Relaxed structures from a DFT study of atomic H adsorbed on Ni/Si-terminated NiSi(111) precovered with 1.9 (Cp) per nm²

They can include metastable forms and reference structures, such as a clean host or a free molecule. Learned potentials proposed many of the starting structures, and made any amorphous part.

A slab (C15H16Ni56Si64), relaxed in rev-vdW-DF2 with the first 68 atoms held:
151
Lattice="12.7812 0 0 -2.3901 12.0786 0 0 0 25" pbc="T T F"
Si 12.391 1.375 6
Si 5.402 4.395 6
Si 11.195 7.415 6
Si 4.207 10.434 6
Ni 7.761 0.351 6.214
Ni 0.773 3.371 6.214
Ni 6.566 6.391 6.214
Ni -0.422 9.41 6.214
Si 2.795 2.331 6.349
Si 8.588 5.351 6.349
Si 1.6 8.37 6.349
Si 7.393 11.39 6.349
Si 8.068 2.721 6.425
Si 1.08 5.741 6.425
Si 6.873 8.76 6.425
Si -0.115 11.78 6.425
Ni 10.09 1.681 6.56
Ni 3.102 4.701 6.56
Ni 8.895 7.721 6.56
Ni 1.907 10.74 6.56
Si 5.46 0.657 6.774
Si 11.253 3.677 6.774
Si 4.265 6.697 6.774
Si 10.058 9.716 6.774
Ni 4.741 2.824 7.511
Ni 10.534 5.844 7.511
Ni 3.546 8.863 7.511
Ni 9.339 11.883 7.511
Ni 1.213 1.257 7.78
Ni 7.007 4.277 7.78
Ni 0.018 7.296 7.78
Ni 5.811 10.316 7.78
Si 7.483 0.404 8.517
Si 0.494 3.424 8.517
Si 6.288 6.443 8.517
Si -0.701 9.463 8.517
Ni 8.646 2.4 8.731
Ni 1.658 5.42 8.731
Ni 7.451 8.439 8.731
Ni 0.463 11.459 8.731
Si 10.668 1.36 8.866
Si 3.16 1.75 8.942
Si 3.68 4.379 8.866
Si 8.953 4.77 8.942
Si 9.473 7.399 8.866
Si 1.965 7.789 8.942
Si 2.485 10.419 8.866
Si 7.758 10.809 8.942
Ni 5.182 0.71 9.077
Ni 10.975 3.73 9.077
Ni 3.987 6.749 9.077
Ni 9.78 9.769 9.077
Si 6.345 2.706 9.291
Si -0.643 5.725 9.291
Si 5.15 8.745 9.291
Si -1.838 11.765 9.291
Ni -0.167 1.853 10.028
Ni 5.627 4.873 10.028
Ni -1.362 7.892 10.028
Ni 4.432 10.912 10.028
Ni 9.087 0.286 10.296
Ni 2.099 3.305 10.296
Ni 7.892 6.325 10.296
Ni 0.903 9.345 10.296
Si 8.368 2.453 11.033
Si 1.38 5.472 11.033
Si 7.173 8.492 11.033
Si 0.185 11.512 11.033
Ni 3.729 1.448 11.251
Ni 9.529 4.476 11.277
Ni 2.557 7.492 11.271
Ni 8.329 10.511 11.267
Si 5.744 0.398 11.391
Si 11.044 0.768 11.417
Si 11.537 3.404 11.384
Si 4.587 6.409 11.418
Si 9.85 6.805 11.446
Si 10.323 9.422 11.419
Si 2.848 9.857 11.412
Si 4.062 3.786 11.492
Ni 6.089 2.742 11.602
Ni -0.899 5.742 11.568
Ni 4.864 8.765 11.557
Ni -2.104 11.774 11.564
Si 0.272 7.75 11.729
Si 1.459 1.723 11.815
Si 7.24 4.753 11.753
Si 6.06 10.756 11.849
Ni 7.655 0.863 12.608
Ni 0.658 3.905 12.612
Ni 6.514 6.931 12.581
Ni -0.553 9.936 12.591
Ni 9.921 2.321 12.774
Ni 2.977 5.396 12.797
Ni 8.756 8.336 12.814
Ni 1.724 11.395 12.796
Ni 11.592 0.359 13.611
Si 3.439 1.41 13.64
Ni 10.412 6.363 13.648
Ni 3.293 9.448 13.601
Ni 4.638 3.442 13.729
Si 9.171 4.362 13.674
Si 2.163 7.407 13.653
Si 8.02 10.395 13.662
Si 11.806 2.713 13.936
Ni 6.864 4.727 13.916
Ni -0.128 7.697 13.877
Si 5.271 8.384 13.921
Si 3.644 11.765 13.922
Ni 1.106 1.73 14.035
Si 4.907 5.848 14.028
Si 10.621 8.687 14.044
Si -1.402 11.578 13.985
Si 6.845 2.513 14.081
Si -0.219 5.493 14.071
Ni 5.681 10.646 14.093
Si 9.384 0.626 14.183
Si 2.401 3.732 14.196
Si 1.091 9.705 14.226
Si 8.177 6.637 14.272
C 6.221 0.319 15.737
H 7.935 6.988 15.722
C -1.098 10.729 15.715
C 7.186 1.539 15.755
C 12.013 3.34 15.756
C 0.17 4.582 15.767
C 10.76 9.485 15.826
C 8.618 0.933 15.914
C 1.619 4.018 15.925
C 0.341 10.173 15.957
C 0.108 2.19 16.177
H 9.764 9.713 16.235
C 4.668 11.231 16.197
H 5.278 0.475 16.28
C 1.424 2.563 16.271
H 11.079 3.464 16.323
C 5.994 11.569 16.288
H 12.489 1.215 16.458
H 4.244 10.272 16.493
H 0.994 10.893 16.478
H -1.341 11.455 16.514
H 9.258 1.493 16.613
H 2.231 1.927 16.638
H 6.964 2.212 16.602
H 2.248 4.583 16.628
H -0.068 5.261 16.603
C -1.204 8.515 16.631
C 0.088 8.895 16.709
H 6.778 10.917 16.676
H 11.168 7.583 17.025
H 0.885 8.32 17.184

A slab (C15H16Ni56Si64), relaxed in rev-vdW-DF2 with the first 68 atoms held:
151
Lattice="12.7812 0 0 -2.3901 12.0786 0 0 0 25" pbc="T T F"
Si 12.391 1.375 6
Si 5.402 4.395 6
Si 11.195 7.415 6
Si 4.207 10.434 6
Ni 7.761 0.351 6.214
Ni 0.773 3.371 6.214
Ni 6.566 6.391 6.214
Ni -0.422 9.41 6.214
Si 2.795 2.331 6.349
Si 8.588 5.351 6.349
Si 1.6 8.37 6.349
Si 7.393 11.39 6.349
Si 8.068 2.721 6.425
Si 1.08 5.741 6.425
Si 6.873 8.76 6.425
Si -0.115 11.78 6.425
Ni 10.09 1.681 6.56
Ni 3.102 4.701 6.56
Ni 8.895 7.721 6.56
Ni 1.907 10.74 6.56
Si 5.46 0.657 6.774
Si 11.253 3.677 6.774
Si 4.265 6.697 6.774
Si 10.058 9.716 6.774
Ni 4.741 2.824 7.511
Ni 10.534 5.844 7.511
Ni 3.546 8.863 7.511
Ni 9.339 11.883 7.511
Ni 1.213 1.257 7.78
Ni 7.007 4.277 7.78
Ni 0.018 7.296 7.78
Ni 5.811 10.316 7.78
Si 7.483 0.404 8.517
Si 0.494 3.424 8.517
Si 6.288 6.443 8.517
Si -0.701 9.463 8.517
Ni 8.646 2.4 8.731
Ni 1.658 5.42 8.731
Ni 7.451 8.439 8.731
Ni 0.463 11.459 8.731
Si 10.668 1.36 8.866
Si 3.16 1.75 8.942
Si 3.68 4.379 8.866
Si 8.953 4.77 8.942
Si 9.473 7.399 8.866
Si 1.965 7.789 8.942
Si 2.485 10.419 8.866
Si 7.758 10.809 8.942
Ni 5.182 0.71 9.077
Ni 10.975 3.73 9.077
Ni 3.987 6.749 9.077
Ni 9.78 9.769 9.077
Si 6.345 2.706 9.291
Si -0.643 5.725 9.291
Si 5.15 8.745 9.291
Si -1.838 11.765 9.291
Ni -0.167 1.853 10.028
Ni 5.627 4.873 10.028
Ni -1.362 7.892 10.028
Ni 4.432 10.912 10.028
Ni 9.087 0.286 10.296
Ni 2.099 3.305 10.296
Ni 7.892 6.325 10.296
Ni 0.903 9.345 10.296
Si 8.368 2.453 11.033
Si 1.38 5.472 11.033
Si 7.173 8.492 11.033
Si 0.185 11.512 11.033
Ni 9.526 4.445 11.235
Ni 8.352 10.517 11.223
Ni 3.727 1.445 11.255
Ni 2.553 7.494 11.268
Si 5.74 0.391 11.419
Si 11.045 0.769 11.427
Si 11.533 3.396 11.39
Si 4.574 6.413 11.398
Si 10.322 9.413 11.416
Si 2.846 9.859 11.415
Si 4.057 3.788 11.484
Si 9.837 6.788 11.482
Ni 6.085 2.739 11.599
Ni -0.906 5.741 11.567
Ni 4.884 8.791 11.614
Ni -2.11 11.775 11.569
Si 0.263 7.754 11.727
Si 6.088 10.758 11.742
Si 1.458 1.725 11.823
Si 7.235 4.762 11.768
Ni 6.496 6.928 12.543
Ni 7.662 0.843 12.601
Ni 0.653 3.912 12.618
Ni -0.564 9.947 12.596
Ni 9.909 2.275 12.802
Ni 2.972 5.399 12.793
Ni 8.744 8.337 12.837
Ni 1.742 11.4 12.82
Ni 11.584 0.394 13.634
Si 3.435 1.411 13.645
Si 9.198 4.331 13.637
Si 2.116 7.393 13.642
Ni 3.24 9.447 13.62
Si 8.103 10.438 13.606
Ni 4.635 3.449 13.715
Ni 10.412 6.37 13.703
Si 11.798 2.738 13.943
Ni 6.883 4.749 13.947
Ni -0.154 7.705 13.873
Ni 5.693 10.508 13.902
Ni 1.099 1.744 14.045
Si 6.855 2.53 14.027
Si 4.905 5.808 14.043
Si 5.065 8.227 13.982
Si -1.411 11.596 13.989
Si 3.692 11.707 13.996
Si -0.21 5.502 14.083
Si 10.616 8.714 14.053
Si 9.322 0.536 14.225
Si 2.402 3.735 14.199
Si 8.183 6.579 14.21
Si 1.058 9.716 14.243
H 6.113 9.178 14.83
C 7.148 1.622 15.72
C -1.121 10.752 15.725
C 6.192 0.403 15.79
C 12.013 3.365 15.764
C 0.183 4.596 15.776
C 10.734 9.512 15.835
C 1.627 4.019 15.931
C 8.564 1.009 15.958
C 0.313 10.189 15.974
H 5.189 0.657 16.168
C 0.098 2.205 16.179
H 9.731 9.745 16.227
C 1.42 2.564 16.269
H 11.083 3.496 16.335
H 12.469 1.235 16.464
H 9.242 1.702 16.483
H 6.921 2.34 16.53
H 0.972 10.908 16.487
H -1.363 11.481 16.521
H 2.219 1.919 16.639
H 2.258 4.576 16.638
H -0.048 5.277 16.613
C 4.567 11.483 16.609
C -1.243 8.547 16.657
C 0.05 8.921 16.739
C 5.87 11.82 16.706
H 4.124 10.563 16.994
H 11.121 7.621 17.059
H 0.842 8.348 17.227
H 6.639 11.218 17.194

A slab (C15H16Ni56Si64), relaxed in rev-vdW-DF2 with the first 68 atoms held:
151
Lattice="12.7812 0 0 -2.3901 12.0786 0 0 0 25" pbc="T T F"
Si 12.391 1.375 6
Si 5.402 4.395 6
Si 11.195 7.415 6
Si 4.207 10.434 6
Ni 7.761 0.351 6.214
Ni 0.773 3.371 6.214
Ni 6.566 6.391 6.214
Ni -0.422 9.41 6.214
Si 2.795 2.331 6.349
Si 8.588 5.351 6.349
Si 1.6 8.37 6.349
Si 7.393 11.39 6.349
Si 8.068 2.721 6.425
Si 1.08 5.741 6.425
Si 6.873 8.76 6.425
Si -0.115 11.78 6.425
Ni 10.09 1.681 6.56
Ni 3.102 4.701 6.56
Ni 8.895 7.721 6.56
Ni 1.907 10.74 6.56
Si 5.46 0.657 6.774
Si 11.253 3.677 6.774
Si 4.265 6.697 6.774
Si 10.058 9.716 6.774
Ni 4.741 2.824 7.511
Ni 10.534 5.844 7.511
Ni 3.546 8.863 7.511
Ni 9.339 11.883 7.511
Ni 1.213 1.257 7.78
Ni 7.007 4.277 7.78
Ni 0.018 7.296 7.78
Ni 5.811 10.316 7.78
Si 7.483 0.404 8.517
Si 0.494 3.424 8.517
Si 6.288 6.443 8.517
Si -0.701 9.463 8.517
Ni 8.646 2.4 8.731
Ni 1.658 5.42 8.731
Ni 7.451 8.439 8.731
Ni 0.463 11.459 8.731
Si 10.668 1.36 8.866
Si 3.16 1.75 8.942
Si 3.68 4.379 8.866
Si 8.953 4.77 8.942
Si 9.473 7.399 8.866
Si 1.965 7.789 8.942
Si 2.485 10.419 8.866
Si 7.758 10.809 8.942
Ni 5.182 0.71 9.077
Ni 10.975 3.73 9.077
Ni 3.987 6.749 9.077
Ni 9.78 9.769 9.077
Si 6.345 2.706 9.291
Si -0.643 5.725 9.291
Si 5.15 8.745 9.291
Si -1.838 11.765 9.291
Ni -0.167 1.853 10.028
Ni 5.627 4.873 10.028
Ni -1.362 7.892 10.028
Ni 4.432 10.912 10.028
Ni 9.087 0.286 10.296
Ni 2.099 3.305 10.296
Ni 7.892 6.325 10.296
Ni 0.903 9.345 10.296
Si 8.368 2.453 11.033
Si 1.38 5.472 11.033
Si 7.173 8.492 11.033
Si 0.185 11.512 11.033
Ni 8.349 10.488 11.208
Ni 3.731 1.452 11.261
Ni 9.524 4.477 11.266
Ni 2.54 7.497 11.252
Si 5.762 0.379 11.411
Si 11.519 3.391 11.391
Si 4.046 3.818 11.407
Si 4.57 6.451 11.377
Si 9.857 6.801 11.421
Si 10.366 9.447 11.377
Si 11.038 0.751 11.466
Ni 6.048 2.724 11.522
Si 2.867 9.833 11.469
Ni -0.901 5.737 11.566
Ni 4.902 8.79 11.591
Ni -2.097 11.782 11.563
Si 1.448 1.722 11.821
Si 7.245 4.727 11.849
Si 0.267 7.761 11.822
Si 6.07 10.798 11.763
Ni 7.649 0.897 12.646
Ni 0.651 3.906 12.612
Ni 6.468 6.929 12.62
Ni -0.514 9.951 12.615
Ni 9.926 2.279 12.825
Ni 2.948 5.39 12.763
Ni 8.755 8.365 12.756
Ni 1.797 11.435 12.798
Si 3.407 1.382 13.642
Ni 4.549 3.427 13.592
Ni 10.426 6.401 13.627
Si 2.251 7.445 13.644
Si 8.037 10.396 13.606
Ni 11.637 0.357 13.676
Si 9.229 4.382 13.656
Ni 3.458 9.457 13.698
Si 6.618 2.531 13.807
Si 11.818 2.726 13.935
Si 4.841 5.766 13.935
Si 10.641 8.757 13.922
Ni 5.712 10.768 13.931
Ni 1.109 1.721 14.063
Ni 6.909 4.727 14.107
Si -0.182 5.529 14.052
Ni -0.066 7.76 14.053
Si 5.632 8.561 14.089
Si -1.353 11.566 14.054
Si 3.688 11.775 14.126
Si 2.374 3.746 14.191
Si 8.217 6.727 14.202
Si 1.234 9.776 14.203
Si 9.406 0.517 14.255
H 5.791 0.288 15.485
C 12.017 3.358 15.749
C 10.832 9.395 15.737
C 0.167 4.603 15.761
C 5.046 6.381 15.759
C 5.996 7.614 15.77
C -1.007 10.634 15.754
C 1.617 4.04 15.926
C 7.44 7.035 15.932
C 0.44 10.065 15.927
C 0.109 2.209 16.181
C 5.907 5.226 16.201
C -1.081 8.244 16.18
C 1.426 2.584 16.276
H 11.076 3.475 16.306
C 7.227 5.585 16.294
H 4.11 6.522 16.32
C 0.236 8.614 16.282
H 9.894 9.526 16.297
H 12.488 1.239 16.476
H 5.503 4.254 16.485
H 11.296 7.272 16.464
H 2.241 4.607 16.633
H -0.073 5.276 16.602
H 8.064 7.602 16.639
H 5.764 8.292 16.609
H 1.064 10.631 16.634
H -1.248 11.303 16.599
H 2.232 1.952 16.653
H 8.022 4.943 16.677
H 1.037 7.977 16.66

A slab (C15H15Ni56Si64), relaxed in rev-vdW-DF2 with the first 68 atoms held:
150
Lattice="12.7812 0 0 -2.3901 12.0786 0 0 0 25" pbc="T T F"
Si 12.391 1.375 6
Si 5.402 4.395 6
Si 11.195 7.415 6
Si 4.207 10.434 6
Ni 7.761 0.351 6.214
Ni 0.773 3.371 6.214
Ni 6.566 6.391 6.214
Ni -0.422 9.41 6.214
Si 2.795 2.331 6.349
Si 8.588 5.351 6.349
Si 1.6 8.37 6.349
Si 7.393 11.39 6.349
Si 8.068 2.721 6.425
Si 1.08 5.741 6.425
Si 6.873 8.76 6.425
Si -0.115 11.78 6.425
Ni 10.09 1.681 6.56
Ni 3.102 4.701 6.56
Ni 8.895 7.721 6.56
Ni 1.907 10.74 6.56
Si 5.46 0.657 6.774
Si 11.253 3.677 6.774
Si 4.265 6.697 6.774
Si 10.058 9.716 6.774
Ni 4.741 2.824 7.511
Ni 10.534 5.844 7.511
Ni 3.546 8.863 7.511
Ni 9.339 11.883 7.511
Ni 1.213 1.257 7.78
Ni 7.007 4.277 7.78
Ni 0.018 7.296 7.78
Ni 5.811 10.316 7.78
Si 7.483 0.404 8.517
Si 0.494 3.424 8.517
Si 6.288 6.443 8.517
Si -0.701 9.463 8.517
Ni 8.646 2.4 8.731
Ni 1.658 5.42 8.731
Ni 7.451 8.439 8.731
Ni 0.463 11.459 8.731
Si 10.668 1.36 8.866
Si 3.16 1.75 8.942
Si 3.68 4.379 8.866
Si 8.953 4.77 8.942
Si 9.473 7.399 8.866
Si 1.965 7.789 8.942
Si 2.485 10.419 8.866
Si 7.758 10.809 8.942
Ni 5.182 0.71 9.077
Ni 10.975 3.73 9.077
Ni 3.987 6.749 9.077
Ni 9.78 9.769 9.077
Si 6.345 2.706 9.291
Si -0.643 5.725 9.291
Si 5.15 8.745 9.291
Si -1.838 11.765 9.291
Ni -0.167 1.853 10.028
Ni 5.627 4.873 10.028
Ni -1.362 7.892 10.028
Ni 4.432 10.912 10.028
Ni 9.087 0.286 10.296
Ni 2.099 3.305 10.296
Ni 7.892 6.325 10.296
Ni 0.903 9.345 10.296
Si 8.368 2.453 11.033
Si 1.38 5.472 11.033
Si 7.173 8.492 11.033
Si 0.185 11.512 11.033
Ni 9.53 4.448 11.229
Ni 3.73 1.448 11.25
Ni 2.555 7.492 11.269
Ni 8.331 10.512 11.265
Si 5.746 0.401 11.39
Si 11.049 0.764 11.412
Si 11.547 3.406 11.377
Si 4.577 6.41 11.402
Si 10.316 9.414 11.42
Si 2.844 9.861 11.409
Si 4.063 3.785 11.494
Si 9.837 6.788 11.483
Ni 6.092 2.743 11.602
Ni -0.903 5.744 11.567
Ni 4.857 8.77 11.552
Ni -2.102 11.771 11.564
Si 0.271 7.748 11.73
Si 1.46 1.723 11.816
Si 7.242 4.76 11.776
Si 6.061 10.758 11.846
Ni 6.509 6.929 12.54
Ni 7.655 0.869 12.611
Ni 0.663 3.909 12.615
Ni -0.557 9.936 12.594
Ni 9.931 2.311 12.763
Ni 2.982 5.397 12.802
Ni 1.726 11.397 12.797
Ni 8.748 8.329 12.855
Ni 11.598 0.366 13.61
Si 3.445 1.415 13.639
Si 9.213 4.337 13.635
Ni 3.29 9.452 13.598
Ni 4.647 3.454 13.733
Ni 10.427 6.375 13.701
Si 2.164 7.408 13.653
Si 8.028 10.409 13.66
Si 11.812 2.722 13.93
Ni -0.124 7.7 13.881
Si 5.255 8.372 13.905
Si 3.649 11.768 13.919
Ni 1.11 1.734 14.038
Ni 6.886 4.749 13.961
Si 4.917 5.858 14.027
Si 10.635 8.713 14.046
Si -1.395 11.584 13.988
Si 6.846 2.526 14.093
Si -0.202 5.495 14.081
Ni 5.682 10.638 14.089
Si 9.385 0.623 14.18
Si 2.407 3.731 14.199
Si 8.202 6.563 14.235
Si 1.093 9.709 14.227
C 6.225 0.316 15.735
C -1.085 10.743 15.722
C 7.19 1.536 15.758
C 12.019 3.341 15.753
C 0.181 4.579 15.773
C 10.771 9.502 15.833
C 8.622 0.927 15.912
C 1.628 4.009 15.931
C 0.352 10.181 15.961
C 0.11 2.184 16.167
H 9.773 9.73 16.237
C 4.67 11.226 16.192
H 5.281 0.471 16.277
C 1.428 2.553 16.265
H 11.086 3.464 16.322
C 5.996 11.562 16.284
H 12.487 1.21 16.445
H 4.244 10.267 16.488
H 1.009 10.899 16.478
H -1.323 11.471 16.52
H 9.263 1.483 16.613
H 2.231 1.912 16.634
H 6.969 2.204 16.608
H 2.256 4.568 16.639
H -0.057 5.254 16.612
C -1.197 8.529 16.637
C 0.096 8.905 16.715
H 6.78 10.909 16.671
H 11.172 7.598 17.032
H 0.892 8.327 17.189
